Relaxed point defects in CuZn2InS4 (I-42m)

Each is one defect in a periodic cell, named by the atoms that it adds and removes. Nearby atoms may have rearranged, and its site needn't be the most stable one. Unless it was free, the lattice is the bulk crystal's, which may come from another functional.

Fe in place of one In atom (Cu6FeIn5S24Zn12, charge -1, atomic moments summing to 3.7 μB), loosely relaxed in r2SCAN:
48
Lattice="2.7268 -8.1804 -5.4779 2.7268 8.1804 -5.4779 8.1804 -2.7268 5.4779" pbc="T T T"
Zn 5.487 -2.691 -8.167
Zn 8.15 -0.017 -8.174
Zn 5.438 2.691 -8.182
S 4.015 -4.024 -6.886
S 6.829 -1.36 -6.834
S 4.098 1.365 -6.837
In 5.459 -5.455 -5.48
Cu 8.151 -2.69 -5.51
Fe 5.459 -0.003 -5.486
Cu 2.763 2.679 -5.507
In 5.45 5.439 -5.479
Cu 2.73 8.169 -5.475
Cu 2.78 -2.689 -5.439
Cu 8.134 2.677 -5.449
S 4.024 -6.893 -4.076
S 6.898 -4.015 -4.073
S 12.341 -4.023 -4.067
S 4.099 -1.357 -4.12
S 9.485 -1.441 -4.063
S 6.814 1.355 -4.12
S 4.002 4.02 -4.063
Zn 5.421 -2.7 -2.779
Zn 2.765 -0.031 -2.78
Zn 8.138 0.014 -2.776
Zn 5.47 2.682 -2.783
Zn 8.185 -5.45 -2.744
Zn 10.941 -2.695 -2.689
Zn 10.912 2.717 -2.741
Zn 8.175 5.446 -2.743
S 9.615 -9.624 -1.413
S 6.756 -6.742 -1.405
S 4.168 -4.161 -1.415
S 9.619 -4.179 -1.404
S 1.298 -1.295 -1.422
S 6.739 -1.308 -1.403
S 4.158 1.283 -1.406
S 9.62 1.266 -1.421
S 6.727 4.156 -1.421
In 8.189 -8.176 0.01
In 8.175 -2.74 -0.006
Cu 5.449 -0.011 0.005
In 8.19 2.726 -0.016
S 9.642 -6.737 1.41
S 6.729 -4.185 1.403
S 4.152 -1.29 1.42
S 9.611 -1.3 1.405
S 6.749 1.287 1.402
Zn 8.189 -0.002 2.737

Fe in place of one In atom (Cu6FeIn5S24Zn12, charge +1, atomic moments summing to 3.7 μB), loosely relaxed in r2SCAN:
48
Lattice="2.7268 -8.1804 -5.4779 2.7268 8.1804 -5.4779 8.1804 -2.7268 5.4779" pbc="T T T"
Zn 5.461 -2.704 -8.176
Zn 8.159 0.001 -8.163
Zn 5.462 2.699 -8.181
S 4.015 -4.026 -6.884
S 6.816 -1.368 -6.787
S 4.106 1.357 -6.792
In 5.46 -5.465 -5.47
Cu 8.166 -2.701 -5.499
Fe 5.463 -0.001 -5.481
Cu 2.753 2.691 -5.506
Cu 8.13 2.689 -5.464
In 5.445 5.456 -5.476
Cu 2.777 -2.695 -5.45
S 4.106 -1.344 -4.167
S 6.814 1.345 -4.16
S 4.019 -6.905 -4.059
S 6.895 -4.015 -4.072
S 12.351 -4.025 -4.071
S 9.507 -1.447 -4.06
S 4.003 4.025 -4.063
Zn 5.445 -2.7 -2.776
Zn 2.748 0.001 -2.786
Zn 8.165 -0.012 -2.773
Zn 5.455 2.692 -2.781
Zn 8.184 -5.451 -2.74
Zn 10.944 -2.726 -2.701
Zn 8.173 5.449 -2.742
S 9.626 -9.635 -1.418
S 6.754 -6.74 -1.393
S 9.62 -4.173 -1.406
S 4.166 -4.142 -1.423
S 1.305 -1.284 -1.443
S 6.729 -1.288 -1.415
S 4.165 1.272 -1.42
S 9.615 1.265 -1.431
S 6.72 4.15 -1.429
In 8.211 -8.175 0.01
In 8.153 -2.749 0
Cu 0.012 -0.013 -0.006
Cu 5.445 -0.009 0.008
In 8.181 2.72 -0.009
S 9.654 -6.743 1.43
S 6.714 -4.192 1.409
S 4.136 -1.283 1.438
S 9.6 -1.296 1.391
S 6.741 1.287 1.409
Zn 8.185 -5.457 2.734
Zn 8.183 -0.003 2.736

Fe in place of one In atom (Cu6FeIn5S24Zn12, charge +3, atomic moments summing to 2 μB), relaxed in r2SCAN:
48
Lattice="2.7268 -8.1804 -5.4779 2.7268 8.1804 -5.4779 8.1804 -2.7268 5.4779" pbc="T T T"
Zn 5.461 -2.709 -8.193
Zn 8.152 0.004 -8.159
Zn 5.482 2.704 -8.183
S 4.02 -4.017 -6.879
S 6.806 -1.358 -6.776
S 4.118 1.35 -6.789
In 5.467 -5.46 -5.461
Cu 2.785 -2.685 -5.451
Cu 8.16 -2.68 -5.5
Fe 5.461 -0.001 -5.483
Cu 2.759 2.671 -5.517
Cu 8.109 2.668 -5.453
In 5.443 5.467 -5.47
S 4.118 -1.341 -4.182
S 6.793 1.331 -4.159
S 4.019 -6.903 -4.059
S 6.909 -4.005 -4.061
S 12.362 -4.021 -4.076
S 9.505 -1.446 -4.066
S 3.994 4.016 -4.076
Zn 5.455 -2.7 -2.762
Zn 2.744 -0.001 -2.778
Zn 8.18 -0.012 -2.767
Zn 5.427 2.699 -2.767
Zn 8.189 -5.454 -2.737
Zn 10.949 -2.734 -2.716
Zn 8.156 5.45 -2.734
S 9.629 -9.635 -1.425
S 6.748 -6.736 -1.385
S 9.634 -4.171 -1.399
S 4.18 -4.14 -1.411
S 1.291 -1.281 -1.449
S 6.734 -1.275 -1.419
S 4.158 1.257 -1.418
S 9.632 1.259 -1.433
S 6.69 4.156 -1.427
In 8.218 -8.17 0.015
In 8.151 -2.752 0.004
Cu 0.017 -0.003 -0.024
Cu 5.439 -0.021 0.002
In 8.175 2.715 -0.004
S 9.679 -6.736 1.427
S 6.683 -4.209 1.405
S 4.128 -1.272 1.441
S 9.616 -1.299 1.391
S 6.736 1.273 1.408
Zn 8.184 -5.462 2.723
Zn 8.193 0.001 2.731

Fe in place of one In atom (Cu6FeIn5S24Zn12, charge -3, atomic moments summing to 2.1 μB), relaxed in r2SCAN:
48
Lattice="2.7268 -8.1804 -5.4779 2.7268 8.1804 -5.4779 8.1804 -2.7268 5.4779" pbc="T T T"
Zn 8.123 -0.041 -8.151
Zn 5.511 -2.682 -8.15
Zn 5.414 2.678 -8.138
S 3.997 -4.012 -6.881
S 6.812 -1.355 -6.808
S 4.098 1.352 -6.81
In 5.448 -5.452 -5.472
Cu 8.153 -2.687 -5.535
Fe 5.464 0.005 -5.489
In 10.891 -0.005 -5.475
Cu 2.766 2.693 -5.538
In 5.446 5.417 -5.502
Cu 2.732 8.166 -5.464
Cu 2.766 -2.698 -5.403
Cu 8.131 2.67 -5.433
S 4.11 -1.344 -4.156
S 4.008 -6.896 -4.063
S 6.912 -4.001 -4.085
S 12.344 -4.027 -4.067
S 6.804 1.356 -4.139
S 9.445 -1.477 -4.024
S 3.981 3.993 -4.035
Zn 5.406 -2.674 -2.807
Zn 2.797 -0.035 -2.811
Zn 8.111 0.031 -2.796
Zn 5.485 2.664 -2.795
Zn 8.181 -5.444 -2.748
Zn 10.953 -2.681 -2.673
S 9.655 -9.652 -1.438
S 6.718 -6.704 -1.444
S 4.219 -4.184 -1.443
S 9.637 -4.204 -1.407
S 1.288 -1.252 -1.447
S 6.728 -1.299 -1.402
S 4.162 1.279 -1.391
S 9.619 1.275 -1.427
S 6.733 4.159 -1.423
In 8.186 -2.743 -0.007
Cu 5.449 -0.015 0.018
In 8.197 2.733 -0.026
S 9.649 -6.736 1.448
S 6.72 -4.196 1.412
S 4.159 -1.28 1.439
S 9.641 -1.276 1.395
S 6.758 1.286 1.401
Zn 8.192 -5.45 2.738
Zn 5.458 -2.73 2.731
Zn 8.208 -0.013 2.733

Fe in place of one In atom (Cu6FeIn5S24Zn12, charge -2, atomic moments summing to 2.8 μB), loosely relaxed in r2SCAN:
48
Lattice="2.7268 -8.1804 -5.4779 2.7268 8.1804 -5.4779 8.1804 -2.7268 5.4779" pbc="T T T"
Zn 5.518 -2.675 -8.157
Zn 8.114 -0.058 -8.147
Zn 5.396 2.664 -8.144
S 4.018 -4.021 -6.888
S 6.809 -1.361 -6.798
S 4.093 1.351 -6.801
In 5.457 -5.453 -5.479
Cu 8.145 -2.693 -5.523
Fe 5.461 0.003 -5.484
In 10.892 0 -5.46
Cu 2.765 2.686 -5.518
In 5.453 5.424 -5.481
Cu 2.734 8.17 -5.47
Cu 2.777 -2.691 -5.426
Cu 8.139 2.679 -5.44
S 4.106 -1.351 -4.151
S 4.026 -6.887 -4.065
S 6.891 -4.015 -4.071
S 12.341 -4.028 -4.068
S 9.471 -1.45 -4.06
S 6.81 1.359 -4.142
S 4.008 4.017 -4.065
Zn 5.391 -2.677 -2.797
Zn 2.799 -0.051 -2.799
Zn 8.12 0.042 -2.799
Zn 5.496 2.67 -2.8
Zn 8.185 -5.448 -2.747
Zn 10.963 -2.673 -2.681
Zn 10.915 2.716 -2.739
Zn 8.172 5.449 -2.746
S 9.613 -9.621 -1.408
S 6.749 -6.746 -1.419
S 4.169 -4.166 -1.419
S 9.625 -4.18 -1.41
S 1.306 -1.295 -1.418
S 6.745 -1.309 -1.41
S 4.159 1.29 -1.401
S 9.624 1.266 -1.422
S 6.728 4.164 -1.42
In 8.192 -2.729 -0.009
Cu 5.454 -0.014 0.001
In 8.195 2.733 -0.029
S 9.636 -6.746 1.408
S 6.739 -4.174 1.402
S 4.146 -1.291 1.41
S 9.624 -1.295 1.413
S 6.756 1.288 1.399
Zn 8.196 -0.002 2.738

Fe in place of one In atom (Cu6FeIn5S24Zn12, atomic moments summing to 4.6 μB), loosely relaxed in r2SCAN:
48
Lattice="2.7268 -8.1804 -5.4779 2.7268 8.1804 -5.4779 8.1804 -2.7268 5.4779" pbc="T T T"
Zn 5.467 -2.704 -8.174
Zn 8.154 -0.004 -8.17
Zn 5.458 2.695 -8.179
S 4.02 -4.03 -6.881
S 6.819 -1.366 -6.791
S 4.102 1.357 -6.796
In 5.461 -5.47 -5.477
Cu 8.166 -2.7 -5.497
Fe 5.463 0 -5.485
Cu 2.752 2.688 -5.499
Cu 8.131 2.686 -5.461
Cu 2.735 8.167 -5.481
Cu 2.775 -2.698 -5.444
S 4.11 -1.346 -4.167
S 6.813 1.347 -4.157
S 4.018 -6.901 -4.063
S 6.895 -4.018 -4.074
S 12.353 -4.021 -4.067
S 9.506 -1.443 -4.062
S 4.007 4.028 -4.065
Zn 5.445 -2.697 -2.781
Zn 2.752 -0.011 -2.788
Zn 8.158 -0.007 -2.774
Zn 5.456 2.689 -2.78
Zn 8.185 -5.452 -2.743
Zn 10.939 -2.724 -2.697
Zn 8.173 5.452 -2.74
S 9.621 -9.628 -1.413
S 6.755 -6.744 -1.398
S 9.615 -4.174 -1.397
S 4.167 -4.142 -1.423
S 1.306 -1.287 -1.437
S 6.73 -1.292 -1.41
S 4.161 1.273 -1.42
S 9.614 1.27 -1.429
S 6.726 4.148 -1.427
In 8.208 -8.173 0.003
In 2.723 -2.721 -0.004
In 8.154 -2.744 -0.006
Cu 5.442 -0.011 0.013
In 8.184 2.723 -0.003
S 9.652 -6.742 1.427
S 6.715 -4.189 1.407
S 4.14 -1.284 1.433
S 9.601 -1.3 1.395
S 6.743 1.286 1.406
Zn 8.185 -5.456 2.734
Zn 8.182 -0.001 2.737

Fe in place of one In atom (Cu6FeIn5S24Zn12, charge +2, atomic moments summing to 2.8 μB), loosely relaxed in r2SCAN:
48
Lattice="2.7268 -8.1804 -5.4779 2.7268 8.1804 -5.4779 8.1804 -2.7268 5.4779" pbc="T T T"
Zn 5.444 -2.708 -8.19
Zn 8.159 0.005 -8.169
Zn 5.482 2.709 -8.189
S 4.009 -4.035 -6.889
S 6.802 -1.361 -6.786
S 4.123 1.349 -6.798
In 5.461 -5.466 -5.464
Cu 2.783 -2.698 -5.455
Cu 8.159 -2.693 -5.504
Fe 5.461 -0.003 -5.473
Cu 2.76 2.683 -5.52
Cu 8.118 2.685 -5.459
In 5.448 5.461 -5.466
S 4.104 -1.344 -4.166
S 6.81 1.338 -4.154
S 4.016 -6.905 -4.063
S 6.904 -4.014 -4.072
S 12.356 -4.023 -4.089
S 9.507 -1.449 -4.061
S 3.991 4.024 -4.071
Zn 5.461 -2.7 -2.775
Zn 2.744 0.013 -2.773
Zn 8.18 -0.016 -2.76
Zn 5.443 2.708 -2.772
Zn 8.184 -5.452 -2.733
Zn 10.948 -2.74 -2.713
Zn 8.164 5.45 -2.734
S 9.619 -9.631 -1.416
S 6.746 -6.743 -1.386
S 9.625 -4.174 -1.4
S 4.179 -4.133 -1.419
S 1.304 -1.294 -1.449
S 6.728 -1.284 -1.415
S 4.171 1.275 -1.417
S 9.626 1.27 -1.427
S 6.712 4.152 -1.42
In 8.214 -8.171 0.026
In 8.147 -2.752 0.01
Cu 0.015 -0.011 -0.024
Cu 5.444 -0.011 0.004
In 8.174 2.714 -0.007
S 9.667 -6.739 1.427
S 6.7 -4.191 1.408
S 4.14 -1.277 1.443
S 9.613 -1.298 1.388
S 6.731 1.28 1.415
Zn 8.182 -5.459 2.722
Zn 8.18 -0.013 2.729
